Relaxed structures: P-3m1 PtSe2(0001) on P63mc GaN(10-10)

8 cells of PtSe2(0001) on 6 of GaN(10-10), with [1-100] along [1-210]; the film is strained by +4.2% and −1.5% in the plane and −1.7% along its normal. The learned potential PET-MAD placed the film on the substrate, for up to three pairs of terminations. DFT then relaxed up to 6 Å on each side of the interface, with the rest of the substrate held and the rest of the film rigid, and the same atoms of each slab alone.

The interface (84 Ga, 84 N, 24 Pt and 48 Se atoms), relaxed in r2SCAN+rVV10:
240
Lattice="6.3647 0 0 0 15.5482 0 0 0 46.08" pbc="T T F"
N 0.001 3.224 6.721
N 3.183 3.224 6.721
N 0.001 8.407 6.721
N 3.183 8.407 6.721
N 0.001 13.59 6.721
N 3.183 13.59 6.721
Ga 3.181 5.015 6.985
Ga 6.364 5.015 6.985
Ga 3.181 10.198 6.985
Ga 6.364 10.198 6.985
Ga 3.181 15.38 6.985
Ga 6.364 15.38 6.985
Ga 1.593 2.605 7.526
Ga 4.775 2.605 7.526
Ga 1.593 7.788 7.526
Ga 4.775 7.788 7.526
Ga 1.593 12.971 7.526
Ga 4.775 12.971 7.526
N 1.591 0.658 7.6
N 4.773 0.658 7.6
N 1.591 5.841 7.6
N 4.773 5.841 7.6
N 1.591 11.024 7.6
N 4.773 11.024 7.6
N 1.592 3.223 9.446
N 4.774 3.223 9.446
N 1.592 8.406 9.446
N 4.774 8.406 9.446
N 1.592 13.588 9.446
N 4.774 13.588 9.446
Ga 1.59 5.163 9.5
Ga 4.773 5.163 9.5
Ga 1.59 10.346 9.5
Ga 4.773 10.346 9.5
Ga 1.59 15.528 9.5
Ga 4.773 15.528 9.5
N 3.181 0.646 10.364
N 6.363 0.646 10.364
Ga 0.001 2.606 10.354
Ga 3.184 2.606 10.354
N 3.181 5.829 10.364
N 6.363 5.829 10.364
Ga 0.001 7.788 10.354
Ga 3.184 7.788 10.354
N 3.181 11.012 10.364
N 6.363 11.012 10.364
Ga 0.001 12.971 10.354
Ga 3.184 12.971 10.354
Ga 0 0 12.202
Ga 3.182 0 12.202
N 0 3.23 12.202
N 3.182 3.23 12.202
Ga 0 5.183 12.202
Ga 3.182 5.183 12.202
N 0 8.413 12.202
N 3.182 8.413 12.202
Ga 0 10.365 12.202
Ga 3.182 10.365 12.202
N 0 13.596 12.202
N 3.182 13.596 12.202
N 1.591 0.639 13.121
N 4.774 0.639 13.121
Ga 1.591 2.591 13.121
Ga 4.774 2.591 13.121
N 1.591 5.822 13.121
N 4.774 5.822 13.121
Ga 1.591 7.774 13.121
Ga 4.774 7.774 13.121
N 1.591 11.004 13.121
N 4.774 11.004 13.121
Ga 1.591 12.957 13.121
Ga 4.774 12.957 13.121
Ga 1.591 0 14.958
Ga 4.774 0 14.958
N 1.591 3.23 14.958
N 4.774 3.23 14.958
Ga 1.591 5.183 14.958
Ga 4.774 5.183 14.958
N 1.591 8.413 14.958
N 4.774 8.413 14.958
Ga 1.591 10.365 14.958
Ga 4.774 10.365 14.958
N 1.591 13.596 14.958
N 4.774 13.596 14.958
N 0 0.639 15.877
N 3.182 0.639 15.877
Ga 0 2.591 15.877
Ga 3.182 2.591 15.877
N 0 5.822 15.877
N 3.182 5.822 15.877
Ga 0 7.774 15.877
Ga 3.182 7.774 15.877
N 0 11.004 15.877
N 3.182 11.004 15.877
Ga 0 12.957 15.877
Ga 3.182 12.957 15.877
Ga 0 0 17.714
Ga 3.182 0 17.714
N 0 3.23 17.714
N 3.182 3.23 17.714
Ga 0 5.183 17.714
Ga 3.182 5.183 17.714
N 0 8.413 17.714
N 3.182 8.413 17.714
Ga 0 10.365 17.714
Ga 3.182 10.365 17.714
N 0 13.596 17.714
N 3.182 13.596 17.714
N 1.591 0.639 18.633
N 4.774 0.639 18.633
Ga 1.591 2.591 18.633
Ga 4.774 2.591 18.633
N 1.591 5.822 18.633
N 4.774 5.822 18.633
Ga 1.591 7.774 18.633
Ga 4.774 7.774 18.633
N 1.591 11.004 18.633
N 4.774 11.004 18.633
Ga 1.591 12.957 18.633
Ga 4.774 12.957 18.633
Ga 1.587 0.005 20.46
Ga 4.77 0.001 20.466
N 1.591 3.245 20.469
N 4.777 3.237 20.473
Ga 1.589 5.202 20.479
Ga 4.77 5.194 20.468
N 1.599 8.414 20.475
N 4.78 8.426 20.483
Ga 1.59 10.364 20.469
Ga 4.779 10.379 20.491
N 1.595 13.601 20.463
N 4.777 13.59 20.472
N 3.175 0.64 21.345
N 6.362 0.641 21.345
Ga 3.176 2.581 21.347
Ga 0.011 2.579 21.354
N 3.186 5.827 21.367
N 6.354 5.827 21.362
Ga 0.007 7.768 21.376
Ga 3.191 7.766 21.378
N 0.022 11.001 21.406
N 3.165 11.004 21.385
Ga 0.014 12.945 21.361
Ga 3.177 12.947 21.361
Ga 3.148 0.015 23.223
Ga 6.363 0.016 23.225
N 0.005 3.248 23.244
N 3.19 3.25 23.219
Ga 6.332 5.2 23.247
N 0.009 13.62 23.202
N 3.189 13.616 23.21
Ga 3.188 5.2 23.258
N 0.047 8.453 23.252
N 3.173 8.457 23.261
Ga 3.184 10.401 23.259
Ga 6.361 10.395 23.299
Ga 4.775 2.452 23.856
N 4.75 0.621 23.989
N 1.57 0.663 24.033
Ga 1.606 2.519 24.046
N 1.569 5.768 24.006
N 4.761 5.904 24.047
Ga 1.61 7.609 23.975
Ga 4.794 7.756 24.036
Ga 4.784 12.864 23.956
N 4.76 11.006 24.052
Ga 1.593 13.049 24.105
N 1.6 11.122 24.193
Se 2.005 10.701 26.279
Se 1.93 14.479 26.262
Se 5.154 12.81 26.448
Se 5.275 4.874 26.528
Se 5.15 8.73 26.475
Se 5.254 1.181 26.572
Se 2.017 3.019 26.571
Se 2.062 6.998 26.551
Pt 6.216 10.773 27.605
Pt 2.998 12.694 27.666
Pt 6.221 14.659 27.707
Pt 3.092 1.087 27.779
Pt 3.117 4.959 27.799
Pt 6.255 6.882 27.785
Pt 3.067 8.815 27.87
Pt 6.269 3.028 27.956
Se 0.874 12.66 28.908
Se 0.885 8.911 28.978
Se 4.096 10.805 28.993
Se 4.057 14.666 28.968
Se 0.964 0.951 29.063
Se 4.123 3.064 29.115
Se 0.978 5.028 29.118
Se 4.163 6.788 29.131
Se 5.069 1.021 31.579
Se 1.887 2.965 31.579
Se 5.069 4.908 31.579
Se 1.887 6.852 31.579
Se 5.069 8.795 31.579
Se 1.887 10.739 31.579
Se 5.069 12.682 31.579
Se 1.887 14.626 31.579
Pt 2.919 1.023 32.858
Pt 6.102 2.966 32.858
Pt 2.919 4.91 32.858
Pt 6.102 6.853 32.858
Pt 2.919 8.797 32.858
Pt 6.102 10.741 32.858
Pt 2.919 12.684 32.858
Pt 6.102 14.627 32.858
Se 0.771 1.023 34.135
Se 3.954 2.966 34.135
Se 0.771 4.91 34.135
Se 3.954 6.853 34.135
Se 0.771 8.797 34.135
Se 3.954 10.74 34.135
Se 0.771 12.684 34.135
Se 3.954 14.627 34.135
Se 4.917 1.013 36.8
Se 1.735 2.957 36.8
Se 4.917 4.9 36.8
Se 1.735 6.844 36.8
Se 4.917 8.787 36.8
Se 1.735 10.731 36.8
Se 4.917 12.675 36.8
Se 1.735 14.618 36.8
Pt 2.763 1.014 38.063
Pt 5.945 2.958 38.063
Pt 2.763 4.901 38.063
Pt 5.945 6.845 38.063
Pt 2.763 8.788 38.063
Pt 5.945 10.732 38.063
Pt 2.763 12.675 38.063
Pt 5.945 14.619 38.063
Se 0.608 1.014 39.344
Se 3.791 2.958 39.344
Se 0.608 4.901 39.344
Se 3.791 6.845 39.344
Se 0.608 8.788 39.344
Se 3.791 10.732 39.344
Se 0.608 12.675 39.344
Se 3.791 14.619 39.344

The strained slab of P-3m1 PtSe2(0001) alone (24 Pt and 48 Se atoms), relaxed in r2SCAN+rVV10:
72
Lattice="6.3647 0 0 0 15.5482 0 0 0 26.88" pbc="T T F"
Se 5.228 1.048 6.955
Se 2.046 2.993 6.955
Se 5.23 4.936 6.955
Se 2.047 6.879 6.954
Se 5.229 8.822 6.955
Se 2.047 10.765 6.955
Se 5.229 12.709 6.955
Se 2.046 14.653 6.956
Pt 3.074 1.049 8.235
Pt 6.257 2.992 8.235
Pt 3.075 4.936 8.235
Pt 6.258 6.879 8.235
Pt 3.076 8.822 8.236
Pt 6.258 10.766 8.236
Pt 3.075 12.709 8.235
Pt 6.257 14.653 8.235
Se 0.918 1.048 9.498
Se 4.101 2.992 9.498
Se 0.919 4.936 9.498
Se 4.101 6.879 9.498
Se 0.919 8.822 9.499
Se 4.101 10.766 9.499
Se 0.919 12.71 9.498
Se 4.101 14.653 9.498
Se 5.055 1.056 12.161
Se 1.873 3 12.161
Se 5.055 4.944 12.161
Se 1.873 6.887 12.161
Se 5.055 8.831 12.161
Se 1.873 10.774 12.161
Se 5.055 12.718 12.161
Se 1.873 14.661 12.161
Pt 2.905 1.058 13.44
Pt 6.088 3.002 13.44
Pt 2.905 4.945 13.44
Pt 6.088 6.889 13.44
Pt 2.905 8.832 13.44
Pt 6.088 10.776 13.44
Pt 2.905 12.719 13.44
Pt 6.088 14.663 13.44
Se 0.757 1.058 14.717
Se 3.94 3.002 14.717
Se 0.757 4.945 14.717
Se 3.94 6.889 14.717
Se 0.757 8.832 14.717
Se 3.94 10.776 14.717
Se 0.757 12.719 14.717
Se 3.94 14.663 14.717
Se 4.903 1.049 17.382
Se 1.721 2.992 17.382
Se 4.903 4.936 17.382
Se 1.721 6.879 17.382
Se 4.903 8.823 17.382
Se 1.721 10.766 17.382
Se 4.903 12.71 17.382
Se 1.721 14.653 17.382
Pt 2.749 1.05 18.644
Pt 5.931 2.993 18.644
Pt 2.749 4.937 18.644
Pt 5.931 6.88 18.644
Pt 2.749 8.824 18.644
Pt 5.931 10.767 18.644
Pt 2.749 12.711 18.644
Pt 5.931 14.654 18.644
Se 0.594 1.049 19.925
Se 3.777 2.993 19.925
Se 0.594 4.936 19.925
Se 3.777 6.88 19.925
Se 0.594 8.823 19.925
Se 3.777 10.767 19.925
Se 0.594 12.71 19.925
Se 3.777 14.654 19.925
